Relaxed structures from a DFT study of RuH(PF3) adsorbed on Ru(0001)

They can include metastable forms and reference structures, such as a clean host or a free molecule. Learned potentials proposed many of the starting structures, and made any amorphous part.

A slab (F3HPRu65), relaxed in rev-vdW-DF2 with the first 32 atoms held:
70
Lattice="10.8425 0 0 -5.4212 9.3898 0 0 0 25" pbc="T T F"
Ru 0 1.565 6
Ru 2.711 1.565 6
Ru 5.421 1.565 6
Ru 8.132 1.565 6
Ru -1.355 3.912 6
Ru 1.355 3.912 6
Ru 4.066 3.912 6
Ru 6.777 3.912 6
Ru -2.711 6.26 6
Ru 0 6.26 6
Ru 2.711 6.26 6
Ru 5.421 6.26 6
Ru -4.066 8.607 6
Ru -1.355 8.607 6
Ru 1.355 8.607 6
Ru 4.066 8.607 6
Ru 1.355 0.783 8.138
Ru 4.066 0.783 8.138
Ru 6.777 0.783 8.138
Ru 9.487 0.783 8.138
Ru 0 3.13 8.138
Ru 2.711 3.13 8.138
Ru 5.421 3.13 8.138
Ru 8.132 3.13 8.138
Ru -1.355 5.477 8.138
Ru 1.355 5.477 8.138
Ru 4.066 5.477 8.138
Ru 6.777 5.477 8.138
Ru -2.711 7.825 8.138
Ru 0 7.825 8.138
Ru 2.711 7.825 8.138
Ru 5.421 7.825 8.138
Ru -4.049 8.622 10.248
Ru 1.351 8.619 10.248
Ru 4.073 8.591 10.242
Ru -0.009 1.554 10.275
Ru 2.723 1.572 10.28
Ru 5.423 1.568 10.279
Ru 8.152 1.553 10.279
Ru -1.35 3.907 10.264
Ru 1.361 3.903 10.28
Ru 4.07 3.903 10.272
Ru 6.784 3.905 10.28
Ru -2.705 6.261 10.268
Ru 0.004 6.261 10.268
Ru 2.713 6.255 10.269
Ru 5.426 6.258 10.273
Ru -1.349 8.598 10.265
Ru 1.394 0.806 12.331
Ru 4.066 0.768 12.329
Ru 6.75 0.806 12.333
Ru 0.012 3.14 12.335
Ru 2.712 3.132 12.334
Ru 5.432 3.132 12.33
Ru 8.124 3.138 12.333
Ru -1.352 5.478 12.324
Ru 1.33 5.47 12.333
Ru 6.799 5.473 12.331
Ru -2.727 7.832 12.33
Ru 0.019 7.831 12.332
Ru 4.064 5.489 12.411
Ru 2.573 7.758 12.353
Ru 5.559 7.765 12.351
Ru 9.493 0.843 12.507
H 4.07 6.161 14.144
Ru 4.068 8.012 14.128
P 9.528 1.047 14.757
F -1.259 2.633 15.107
F -0.085 0.73 15.742
F 8.295 0.807 15.755

A slab (F3HPRu65), relaxed in rev-vdW-DF2 with the first 32 atoms held:
70
Lattice="10.8425 0 0 -5.4212 9.3898 0 0 0 25" pbc="T T F"
Ru 0 1.565 6
Ru 2.711 1.565 6
Ru 5.421 1.565 6
Ru 8.132 1.565 6
Ru -1.355 3.912 6
Ru 1.355 3.912 6
Ru 4.066 3.912 6
Ru 6.777 3.912 6
Ru -2.711 6.26 6
Ru 0 6.26 6
Ru 2.711 6.26 6
Ru 5.421 6.26 6
Ru -4.066 8.607 6
Ru -1.355 8.607 6
Ru 1.355 8.607 6
Ru 4.066 8.607 6
Ru 1.355 0.783 8.138
Ru 4.066 0.783 8.138
Ru 6.777 0.783 8.138
Ru 9.487 0.783 8.138
Ru 0 3.13 8.138
Ru 2.711 3.13 8.138
Ru 5.421 3.13 8.138
Ru 8.132 3.13 8.138
Ru -1.355 5.477 8.138
Ru 1.355 5.477 8.138
Ru 4.066 5.477 8.138
Ru 6.777 5.477 8.138
Ru -2.711 7.825 8.138
Ru 0 7.825 8.138
Ru 2.711 7.825 8.138
Ru 5.421 7.825 8.138
Ru 0.012 1.567 10.279
Ru 2.712 1.564 10.278
Ru 5.425 1.563 10.264
Ru 8.139 1.564 10.263
Ru -1.349 3.905 10.27
Ru 1.361 3.904 10.285
Ru 4.072 3.904 10.271
Ru 6.782 3.907 10.266
Ru -2.706 6.259 10.266
Ru 0.002 6.257 10.262
Ru 2.717 6.26 10.266
Ru 5.426 6.259 10.265
Ru -4.06 8.598 10.27
Ru -1.353 8.606 10.262
Ru 1.362 8.6 10.268
Ru 4.076 8.609 10.262
Ru 1.356 0.768 12.333
Ru 4.047 0.797 12.334
Ru 9.515 0.799 12.333
Ru -0.003 3.123 12.334
Ru 2.722 3.123 12.333
Ru 5.422 3.132 12.331
Ru 8.135 3.135 12.33
Ru -1.374 5.467 12.331
Ru 1.356 5.486 12.348
Ru 4.08 5.469 12.328
Ru 6.779 5.474 12.327
Ru -2.686 7.822 12.334
Ru 5.398 7.823 12.332
Ru 6.782 0.856 12.376
Ru -0.101 7.756 12.38
Ru 2.811 7.762 12.377
H 6.779 0.699 14.126
Ru 1.351 8.255 14.235
F 0.158 5.429 15.609
F 2.547 5.421 15.602
P 1.356 6.461 15.554
F 1.362 6.828 17.099

A slab (F3HPRu65), relaxed in rev-vdW-DF2 with the first 32 atoms held:
70
Lattice="10.8425 0 0 -5.4212 9.3898 0 0 0 25" pbc="T T F"
Ru 0 1.565 6
Ru 2.711 1.565 6
Ru 5.421 1.565 6
Ru 8.132 1.565 6
Ru -1.355 3.912 6
Ru 1.355 3.912 6
Ru 4.066 3.912 6
Ru 6.777 3.912 6
Ru -2.711 6.26 6
Ru 0 6.26 6
Ru 2.711 6.26 6
Ru 5.421 6.26 6
Ru -4.066 8.607 6
Ru -1.355 8.607 6
Ru 1.355 8.607 6
Ru 4.066 8.607 6
Ru 1.355 0.783 8.138
Ru 4.066 0.783 8.138
Ru 6.777 0.783 8.138
Ru 9.487 0.783 8.138
Ru 0 3.13 8.138
Ru 2.711 3.13 8.138
Ru 5.421 3.13 8.138
Ru 8.132 3.13 8.138
Ru -1.355 5.477 8.138
Ru 1.355 5.477 8.138
Ru 4.066 5.477 8.138
Ru 6.777 5.477 8.138
Ru -2.711 7.825 8.138
Ru 0 7.825 8.138
Ru 2.711 7.825 8.138
Ru 5.421 7.825 8.138
Ru 0.005 1.559 10.259
Ru 2.712 1.557 10.265
Ru 5.425 1.563 10.265
Ru 8.138 1.563 10.267
Ru -1.351 3.905 10.263
Ru 1.355 3.912 10.268
Ru 4.074 3.915 10.265
Ru 6.779 3.91 10.271
Ru -2.708 6.258 10.284
Ru 0.008 6.26 10.264
Ru 2.718 6.259 10.259
Ru 5.432 6.259 10.279
Ru -4.06 8.598 10.279
Ru -1.352 8.606 10.271
Ru 1.361 8.603 10.266
Ru 4.067 8.607 10.267
Ru 1.357 0.75 12.334
Ru 4.067 0.779 12.33
Ru 6.777 0.782 12.326
Ru 9.501 0.804 12.331
Ru 5.426 3.131 12.33
Ru 8.117 3.118 12.331
Ru 4.095 5.492 12.333
Ru 6.769 5.47 12.333
Ru -2.708 7.835 12.334
Ru 0.002 7.842 12.332
Ru 2.7 7.804 12.331
Ru 5.412 7.83 12.332
Ru -0.109 3.069 12.383
Ru 2.772 3.093 12.368
Ru -1.339 5.469 12.35
Ru 1.355 5.605 12.384
H 2.647 3.161 14.12
Ru 1.066 4.088 14.228
F -1.99 4.637 15.549
P -0.456 5.025 15.556
F -0.629 6.594 15.664
F -0.199 4.75 17.098

A slab (F3HPRu65), relaxed in rev-vdW-DF2 with the first 32 atoms held:
70
Lattice="10.8425 0 0 -5.4212 9.3898 0 0 0 25" pbc="T T F"
Ru 0 1.565 6
Ru 2.711 1.565 6
Ru 5.421 1.565 6
Ru 8.132 1.565 6
Ru -1.355 3.912 6
Ru 1.355 3.912 6
Ru 4.066 3.912 6
Ru 6.777 3.912 6
Ru -2.711 6.26 6
Ru 0 6.26 6
Ru 2.711 6.26 6
Ru 5.421 6.26 6
Ru -4.066 8.607 6
Ru -1.355 8.607 6
Ru 1.355 8.607 6
Ru 4.066 8.607 6
Ru 1.355 0.783 8.138
Ru 4.066 0.783 8.138
Ru 6.777 0.783 8.138
Ru 9.487 0.783 8.138
Ru 0 3.13 8.138
Ru 2.711 3.13 8.138
Ru 5.421 3.13 8.138
Ru 8.132 3.13 8.138
Ru -1.355 5.477 8.138
Ru 1.355 5.477 8.138
Ru 4.066 5.477 8.138
Ru 6.777 5.477 8.138
Ru -2.711 7.825 8.138
Ru 0 7.825 8.138
Ru 2.711 7.825 8.138
Ru 5.421 7.825 8.138
Ru 0.003 1.564 10.271
Ru 2.716 1.56 10.266
Ru 5.422 1.565 10.267
Ru 8.138 1.556 10.279
Ru -1.353 3.905 10.265
Ru 1.359 3.91 10.265
Ru 4.072 3.91 10.266
Ru 6.781 3.906 10.259
Ru -2.711 6.26 10.268
Ru 0.007 6.262 10.266
Ru 2.713 6.258 10.271
Ru 5.426 6.253 10.264
Ru -4.058 8.607 10.263
Ru -1.347 8.606 10.259
Ru 1.366 8.607 10.279
Ru 4.069 8.606 10.284
Ru 1.357 0.801 12.331
Ru 4.055 0.761 12.331
Ru 6.767 0.788 12.332
Ru 9.49 0.793 12.334
Ru 0.001 3.127 12.33
Ru 2.711 3.13 12.326
Ru 8.134 3.097 12.333
Ru 5.434 3.151 12.331
Ru 1.359 5.478 12.33
Ru 4.05 5.466 12.331
Ru 0.029 7.839 12.333
Ru 2.703 7.818 12.333
Ru -1.296 5.442 12.369
Ru 6.667 5.416 12.382
Ru 5.438 7.815 12.35
Ru -2.711 7.952 12.383
H -1.426 5.518 14.122
Ru -3.009 6.437 14.229
F 4.789 6.896 15.599
P 6.3 7.361 15.554
F -4.791 8.922 15.616
F 6.608 7.154 17.099

A slab (F3HPRu65), relaxed in rev-vdW-DF2 with the first 32 atoms held:
70
Lattice="10.8425 0 0 -5.4212 9.3898 0 0 0 25" pbc="T T F"
Ru 0 1.565 6
Ru 2.711 1.565 6
Ru 5.421 1.565 6
Ru 8.132 1.565 6
Ru -1.355 3.912 6
Ru 1.355 3.912 6
Ru 4.066 3.912 6
Ru 6.777 3.912 6
Ru -2.711 6.26 6
Ru 0 6.26 6
Ru 2.711 6.26 6
Ru 5.421 6.26 6
Ru -4.066 8.607 6
Ru -1.355 8.607 6
Ru 1.355 8.607 6
Ru 4.066 8.607 6
Ru 1.355 0.783 8.138
Ru 4.066 0.783 8.138
Ru 6.777 0.783 8.138
Ru 9.487 0.783 8.138
Ru 0 3.13 8.138
Ru 2.711 3.13 8.138
Ru 5.421 3.13 8.138
Ru 8.132 3.13 8.138
Ru -1.355 5.477 8.138
Ru 1.355 5.477 8.138
Ru 4.066 5.477 8.138
Ru 6.777 5.477 8.138
Ru -2.711 7.825 8.138
Ru 0 7.825 8.138
Ru 2.711 7.825 8.138
Ru 5.421 7.825 8.138
Ru -0.002 1.564 10.255
Ru 2.726 1.568 10.261
Ru 5.421 1.562 10.282
Ru 8.135 1.562 10.267
Ru -1.351 3.907 10.273
Ru 1.361 3.903 10.265
Ru 4.068 3.901 10.283
Ru 6.785 3.909 10.269
Ru -2.707 6.26 10.271
Ru 0.006 6.258 10.264
Ru 2.713 6.259 10.263
Ru 5.423 6.254 10.267
Ru -4.064 8.6 10.26
Ru -1.355 8.605 10.267
Ru 1.363 8.601 10.268
Ru 4.079 8.607 10.254
Ru 4.093 0.774 12.328
Ru 6.756 0.791 12.329
Ru -0.021 3.142 12.331
Ru 5.432 3.135 12.334
Ru 8.146 3.112 12.335
Ru 2.725 3.151 12.331
Ru 4.065 5.447 12.328
Ru -1.351 5.477 12.322
Ru 1.36 5.475 12.327
Ru 6.766 5.493 12.333
Ru -2.712 7.8 12.331
Ru 0.005 7.826 12.328
Ru 9.472 0.914 12.395
Ru 5.525 7.742 12.392
Ru 2.607 7.76 12.399
Ru 1.388 0.805 12.486
Ru 4.215 8.692 14.128
H 2.728 7.836 14.232
P 1.613 0.929 14.645
F 2.823 0.273 15.43
F 1.606 2.3 15.438
F 0.458 0.231 15.609
